Relaxed structures from a DFT study of a free-standing (010) film of 6 cation layers cut from monoclinic (P21/c) HfO2; with 4 H2O taken up on each face per 26 Å² cell

They can include metastable forms, forms that only their symmetry keeps from distorting, and reference structures, such as a clean host or a free molecule. Many lattices were held, and may come from another functional. Learned potentials proposed many of the starting structures, and made any amorphous part.

A film (16 H, 12 Hf and 32 O atoms), relaxed in r2SCAN+rVV10:
60
Lattice="5.0868 0 0 0.8486 5.1799 0 0 0 36.5" pbc="T T F"
H 0.212 0.812 7.006
O 0.266 0.008 7.531
H 4.462 4.428 7.74
H 2.873 4.486 7.657
O 3.631 4.073 8.113
H 0.356 0.339 8.488
H 3.204 2.865 9.642
H 3.651 4.856 9.684
O 0.424 0.759 9.99
H 4.643 1.205 10.091
O 3.295 2.386 10.478
H 1.176 4.198 10.461
O 3.615 5.036 10.646
O 0.857 3.39 10.914
Hf 1.653 1.474 11.486
Hf 4.21 3.635 12.04
O 4.994 1.719 12.573
O 2.258 0.086 13.032
O 2.673 2.654 13.106
O 5.396 4.314 13.559
Hf 3.841 1.058 14.139
Hf 2.059 4.09 14.585
O 0.496 0.829 15.186
O 3.209 2.48 15.606
O 3.632 5.07 15.706
O 0.927 3.421 16.143
Hf 1.642 1.497 16.739
Hf 4.262 3.651 17.17
O 4.976 1.726 17.77
O 2.271 0.081 18.207
O 2.695 2.671 18.294
O 5.401 4.316 18.73
Hf 3.838 1.061 19.33
Hf 2.067 4.087 19.761
O 0.503 0.831 20.357
O 3.208 2.48 20.794
O 3.633 5.069 20.894
O 0.921 3.419 21.315
Hf 1.636 1.499 21.916
Hf 4.266 3.648 22.361
O 4.973 1.724 22.941
O 2.25 0.064 23.394
O 2.683 2.675 23.469
O 5.419 4.308 23.927
Hf 3.787 1.045 24.46
Hf 2.079 4.064 25.015
O 0.434 0.8 25.587
O 3.192 2.446 25.855
H 0.753 1.608 26.039
O 3.72 4.976 26.022
H 5.069 3.795 26.409
O 0.85 3.349 26.511
H 3.228 2.266 26.817
H 2.781 0.275 26.858
H 0.781 2.926 28.012
O 3.206 1.483 28.387
H 4.037 1.837 28.76
H 2.448 1.895 28.843
O 0.69 2.594 28.969
H 0.637 3.399 29.494

A film (16 H, 12 Hf and 32 O atoms), relaxed in r2SCAN+rVV10:
60
Lattice="5.0868 0 0 0.8486 5.1799 0 0 0 36.1" pbc="T T F"
H 0.214 0.808 7.002
O 0.268 0.005 7.529
H 4.464 4.426 7.735
H 2.876 4.483 7.653
O 3.634 4.07 8.108
H 0.362 0.339 8.485
H 3.218 2.87 9.638
H 3.66 4.861 9.679
O 0.439 0.767 9.985
H 4.657 1.213 10.088
O 3.31 2.393 10.476
H 1.191 4.205 10.457
O 3.628 5.042 10.641
O 0.871 3.398 10.91
Hf 1.668 1.481 11.481
Hf 4.225 3.642 12.036
O 5.008 1.726 12.569
O 2.272 0.093 13.027
O 2.688 2.661 13.103
O 5.41 4.321 13.556
Hf 3.856 1.066 14.135
Hf 2.074 4.097 14.58
O 0.512 0.838 15.181
O 3.223 2.488 15.602
O 3.647 5.078 15.701
O 0.943 3.43 16.141
Hf 1.657 1.505 16.735
Hf 4.277 3.659 17.166
O 4.99 1.733 17.763
O 2.287 0.088 18.201
O 2.71 2.679 18.289
O 5.415 4.322 18.729
Hf 3.852 1.071 19.327
Hf 2.084 4.096 19.755
O 0.524 0.845 20.343
O 3.221 2.492 20.79
O 3.65 5.08 20.889
O 0.94 3.435 21.316
Hf 1.644 1.51 21.908
Hf 4.286 3.659 22.358
O 4.968 1.718 22.915
O 2.258 0.079 23.381
O 2.7 2.691 23.476
O 5.433 4.313 23.933
Hf 3.782 1.073 24.467
Hf 2.104 4.094 24.998
O 0.552 0.934 25.449
O 3.198 2.489 25.879
O 3.738 5.039 25.998
H 4.406 4.397 26.319
H 0.613 1.094 26.404
H 3.172 2.278 26.829
O 0.986 3.823 26.766
H 0.983 2.943 27.153
H 1.217 5.067 27.815
O 0.511 0.779 28.253
H 4.712 1.093 28.509
H 2.119 1.382 28.56
O 2.985 1.852 28.605
H 2.815 2.659 29.098

A film (16 H, 12 Hf and 32 O atoms), relaxed in r2SCAN+rVV10:
60
Lattice="5.0868 0 0 0.8486 5.1799 0 0 0 36.4" pbc="T T F"
H 0.816 1.533 6.975
O 0.771 2.207 7.66
H 2.459 3.132 7.725
H 4.043 3.111 7.713
O 3.262 3.614 8.008
H 0.699 1.67 8.51
H 3.182 2.856 9.602
H 3.55 4.85 9.587
O 0.45 0.807 9.885
H 4.636 1.163 10.025
H 1.178 4.195 10.33
O 3.294 2.385 10.451
O 3.608 5.032 10.535
O 0.864 3.416 10.834
Hf 1.652 1.484 11.419
Hf 4.216 3.649 11.959
O 5.005 1.743 12.507
O 2.273 0.1 12.943
O 2.682 2.671 13.047
O 5.406 4.334 13.484
Hf 3.849 1.075 14.069
Hf 2.066 4.104 14.512
O 0.507 0.848 15.111
O 3.219 2.494 15.54
O 3.64 5.085 15.63
O 0.936 3.438 16.071
Hf 1.651 1.513 16.667
Hf 4.27 3.667 17.098
O 4.986 1.743 17.699
O 2.281 0.096 18.133
O 2.704 2.686 18.224
O 5.41 4.333 18.658
Hf 3.847 1.078 19.259
Hf 2.076 4.103 19.69
O 0.513 0.848 20.285
O 3.218 2.496 20.724
O 3.643 5.086 20.823
O 0.93 3.436 21.243
Hf 1.645 1.517 21.844
Hf 4.276 3.665 22.29
O 4.982 1.742 22.87
O 2.26 0.081 23.323
O 2.692 2.693 23.398
O 5.429 4.326 23.857
Hf 3.797 1.063 24.39
Hf 2.089 4.082 24.944
O 0.444 0.819 25.515
O 3.203 2.465 25.783
H 0.763 1.627 25.969
O 3.73 4.995 25.952
H 5.08 3.815 26.34
O 0.861 3.369 26.442
H 3.239 2.287 26.746
H 2.789 0.296 26.787
H 0.791 2.948 27.943
O 3.217 1.509 28.317
H 4.048 1.863 28.691
H 2.459 1.921 28.774
O 0.699 2.618 28.901
H 0.646 3.423 29.425
